Relaxed structures: P63/mmc WS2(0001) on F-43m ZnS(110)

10 cells of WS2(0001) on 4 of ZnS(110), with [1-100] along [001]; the film is strained by −2.1% and −4.1% in the plane and +2.1% along its normal. The learned potential PET-MAD placed the film on the substrate, for up to three pairs of terminations. DFT then relaxed up to 6 Å on each side of the interface, with the rest of the substrate held and the rest of the film rigid, and the same atoms of each slab alone.

The interface (120 S, 40 W and 40 Zn atoms), relaxed in r2SCAN+rVV10:
200
Lattice="0 5.3705 0 -15.19 0 0 0 0 56" pbc="T T F"
S -11.394 4.121 6.843
S -7.597 4.121 6.843
S -3.799 4.121 6.843
S -0.002 4.121 6.843
Zn -13.294 3.067 7.409
Zn -9.497 3.067 7.409
Zn -5.699 3.067 7.409
Zn -1.902 3.067 7.409
Zn -15.188 5.366 8.784
Zn -11.391 5.366 8.784
Zn -7.593 5.366 8.784
Zn -3.796 5.366 8.784
S -13.29 1.343 8.885
S -9.493 1.343 8.885
S -5.695 1.343 8.885
S -1.898 1.343 8.885
S -11.391 4.047 10.742
S -7.594 4.047 10.742
S -3.796 4.047 10.742
S 0.001 4.047 10.742
Zn -13.29 2.696 10.791
Zn -9.493 2.696 10.791
Zn -5.695 2.696 10.791
Zn -1.898 2.696 10.791
Zn -11.393 0 12.662
Zn -7.595 0 12.662
Zn -3.798 0 12.662
Zn 0 0 12.662
S -13.291 1.343 12.662
S -9.494 1.343 12.662
S -5.696 1.343 12.662
S -1.899 1.343 12.662
Zn -13.291 2.685 14.561
Zn -9.494 2.685 14.561
Zn -5.696 2.685 14.561
Zn -1.899 2.685 14.561
S -11.393 4.028 14.561
S -7.595 4.028 14.561
S -3.798 4.028 14.561
S 0 4.028 14.561
Zn -11.393 0 16.46
Zn -7.595 0 16.46
Zn -3.798 0 16.46
Zn 0 0 16.46
S -13.291 1.343 16.46
S -9.494 1.343 16.46
S -5.696 1.343 16.46
S -1.899 1.343 16.46
Zn -13.291 2.685 18.358
Zn -9.494 2.685 18.358
Zn -5.696 2.685 18.358
Zn -1.899 2.685 18.358
S -11.393 4.028 18.358
S -7.595 4.028 18.358
S -3.798 4.028 18.358
S 0 4.028 18.358
Zn -11.394 0.013 20.232
Zn -7.596 0.014 20.23
Zn -3.798 0.015 20.229
Zn 0 0.013 20.232
S -13.292 1.359 20.264
S -9.495 1.359 20.264
S -5.697 1.359 20.265
S -1.899 1.359 20.265
S -11.395 4.026 22.133
S -7.597 4.027 22.13
S -3.799 4.028 22.13
S -0.002 4.026 22.132
Zn -13.292 2.682 22.21
Zn -9.498 2.683 22.209
Zn -5.699 2.687 22.208
Zn -1.898 2.684 22.209
Zn -7.59 0.352 23.64
Zn -3.803 0.355 23.635
Zn -11.39 0.343 23.655
Zn -0.009 0.345 23.65
S -13.295 1.426 24.134
S -9.49 1.434 24.139
S -5.697 1.449 24.147
S -1.906 1.441 24.144
S -5.53 0.045 27.229
S -2.498 0.049 27.225
S -14.651 0.059 27.213
S -11.605 0.062 27.21
S -8.563 0.053 27.22
S -7.054 2.748 27.22
S -4.011 2.745 27.219
S -13.125 2.764 27.228
S -10.093 2.76 27.226
S -0.97 2.755 27.223
W -13.127 0.97 28.808
W -10.087 0.967 28.81
W -7.049 0.961 28.817
W -4.013 0.959 28.819
W -0.976 0.964 28.813
W -8.569 3.647 28.825
W -5.531 3.639 28.824
W -2.493 3.643 28.825
W -14.645 3.652 28.825
W -11.607 3.655 28.826
S -14.644 0.07 30.413
S -11.608 0.073 30.411
S -8.572 0.065 30.415
S -5.532 0.057 30.419
S -2.492 0.06 30.417
S -13.126 2.747 30.419
S -10.09 2.745 30.42
S -7.052 2.741 30.421
S -4.012 2.74 30.422
S -0.973 2.743 30.421
S -14.647 1.822 33.65
S -11.609 1.822 33.65
S -8.571 1.822 33.65
S -5.533 1.822 33.65
S -2.495 1.822 33.65
S -13.128 4.507 33.65
S -10.09 4.507 33.65
S -7.052 4.507 33.65
S -4.014 4.507 33.65
S -0.976 4.507 33.65
W -13.128 0.921 35.245
W -10.09 0.921 35.245
W -7.052 0.921 35.245
W -4.014 0.921 35.245
W -0.976 0.921 35.245
W -14.647 3.607 35.245
W -11.609 3.607 35.245
W -8.571 3.607 35.245
W -5.533 3.607 35.245
W -2.495 3.607 35.245
S -14.647 1.821 36.84
S -11.609 1.821 36.84
S -8.571 1.821 36.84
S -5.533 1.821 36.84
S -2.495 1.821 36.84
S -13.128 4.506 36.84
S -10.09 4.506 36.84
S -7.052 4.506 36.84
S -4.014 4.506 36.84
S -0.976 4.506 36.84
S -13.124 0.923 39.986
S -10.085 0.923 39.986
S -7.048 0.923 39.986
S -4.01 0.923 39.986
S -0.972 0.923 39.986
S -14.643 3.609 39.986
S -11.604 3.609 39.986
S -8.566 3.609 39.986
S -5.529 3.609 39.986
S -2.49 3.609 39.986
W -14.643 1.824 41.581
W -11.605 1.824 41.581
W -8.567 1.824 41.581
W -5.529 1.824 41.581
W -2.491 1.824 41.581
W -13.124 4.509 41.581
W -10.086 4.509 41.581
W -7.048 4.509 41.581
W -4.01 4.509 41.581
W -0.972 4.509 41.581
S -13.123 0.924 43.175
S -10.085 0.924 43.175
S -7.047 0.924 43.175
S -4.009 0.924 43.175
S -0.971 0.924 43.175
S -14.642 3.609 43.175
S -11.604 3.609 43.175
S -8.566 3.609 43.175
S -5.528 3.609 43.175
S -2.49 3.609 43.175
S -14.652 1.844 46.238
S -11.614 1.844 46.238
S -8.576 1.844 46.238
S -5.538 1.844 46.238
S -2.5 1.844 46.238
S -13.133 4.529 46.238
S -10.095 4.529 46.238
S -7.057 4.529 46.238
S -4.019 4.529 46.238
S -0.981 4.529 46.238
W -13.134 0.943 47.834
W -10.096 0.943 47.834
W -7.058 0.943 47.834
W -4.02 0.943 47.834
W -0.982 0.943 47.834
W -14.653 3.628 47.834
W -11.615 3.628 47.834
W -8.577 3.628 47.834
W -5.539 3.628 47.834
W -2.501 3.628 47.834
S -14.651 1.842 49.43
S -11.613 1.842 49.43
S -8.575 1.842 49.43
S -5.537 1.842 49.43
S -2.499 1.842 49.43
S -13.132 4.527 49.43
S -10.094 4.527 49.43
S -7.056 4.527 49.43
S -4.018 4.527 49.43
S -0.98 4.527 49.43

The strained slab of P63/mmc WS2(0001) alone (80 S and 40 W atoms), relaxed in r2SCAN+rVV10:
120
Lattice="0 5.3705 0 -15.19 0 0 0 0 35.84" pbc="T T F"
S -14.645 0.068 6.778
S -11.607 0.068 6.778
S -8.569 0.068 6.778
S -5.531 0.068 6.778
S -2.493 0.068 6.778
S -13.126 2.753 6.778
S -10.088 2.753 6.778
S -7.05 2.753 6.778
S -4.012 2.753 6.778
S -0.974 2.753 6.778
W -13.126 0.969 8.376
W -10.088 0.969 8.376
W -7.05 0.969 8.376
W -4.012 0.969 8.376
W -0.974 0.969 8.376
W -14.645 3.654 8.376
W -11.607 3.654 8.376
W -8.569 3.654 8.376
W -5.531 3.654 8.376
W -2.493 3.654 8.376
S -14.645 0.068 9.973
S -11.607 0.068 9.973
S -8.569 0.068 9.973
S -5.531 0.068 9.973
S -2.493 0.068 9.973
S -13.126 2.753 9.973
S -10.088 2.753 9.973
S -7.05 2.753 9.973
S -4.012 2.753 9.973
S -0.974 2.753 9.973
S -14.644 1.823 13.133
S -11.606 1.823 13.133
S -8.568 1.823 13.133
S -5.53 1.823 13.133
S -2.492 1.823 13.133
S -13.125 4.509 13.133
S -10.087 4.509 13.133
S -7.049 4.509 13.133
S -4.011 4.509 13.133
S -0.973 4.509 13.133
W -13.125 0.923 14.728
W -10.087 0.923 14.728
W -7.049 0.923 14.728
W -4.011 0.923 14.728
W -0.973 0.923 14.728
W -14.644 3.608 14.728
W -11.606 3.608 14.728
W -8.568 3.608 14.728
W -5.53 3.608 14.728
W -2.492 3.608 14.728
S -14.644 1.823 16.323
S -11.606 1.823 16.323
S -8.568 1.823 16.323
S -5.53 1.823 16.323
S -2.492 1.823 16.323
S -13.125 4.508 16.323
S -10.087 4.508 16.323
S -7.049 4.508 16.323
S -4.011 4.508 16.323
S -0.973 4.508 16.323
S -13.12 0.925 19.469
S -10.082 0.925 19.469
S -7.044 0.925 19.469
S -4.006 0.925 19.469
S -0.968 0.925 19.469
S -14.639 3.61 19.469
S -11.601 3.61 19.469
S -8.563 3.61 19.469
S -5.525 3.61 19.469
S -2.487 3.61 19.469
W -14.64 1.826 21.063
W -11.602 1.826 21.063
W -8.564 1.826 21.063
W -5.526 1.826 21.063
W -2.488 1.826 21.063
W -13.121 4.511 21.063
W -10.083 4.511 21.063
W -7.045 4.511 21.063
W -4.007 4.511 21.063
W -0.969 4.511 21.063
S -13.12 0.925 22.658
S -10.082 0.925 22.658
S -7.044 0.925 22.658
S -4.006 0.925 22.658
S -0.968 0.925 22.658
S -14.639 3.611 22.658
S -11.601 3.611 22.658
S -8.563 3.611 22.658
S -5.525 3.611 22.658
S -2.487 3.611 22.658
S -14.649 1.845 25.721
S -11.611 1.845 25.721
S -8.573 1.845 25.721
S -5.535 1.845 25.721
S -2.497 1.845 25.721
S -13.13 4.53 25.721
S -10.092 4.53 25.721
S -7.054 4.53 25.721
S -4.016 4.53 25.721
S -0.978 4.53 25.721
W -13.131 0.944 27.317
W -10.093 0.944 27.317
W -7.055 0.944 27.317
W -4.017 0.944 27.317
W -0.979 0.944 27.317
W -14.65 3.63 27.317
W -11.612 3.63 27.317
W -8.574 3.63 27.317
W -5.536 3.63 27.317
W -2.498 3.63 27.317
S -14.648 1.843 28.913
S -11.61 1.843 28.913
S -8.572 1.843 28.913
S -5.534 1.843 28.913
S -2.495 1.843 28.913
S -13.129 4.529 28.913
S -10.091 4.529 28.913
S -7.053 4.529 28.913
S -4.014 4.529 28.913
S -0.977 4.529 28.913
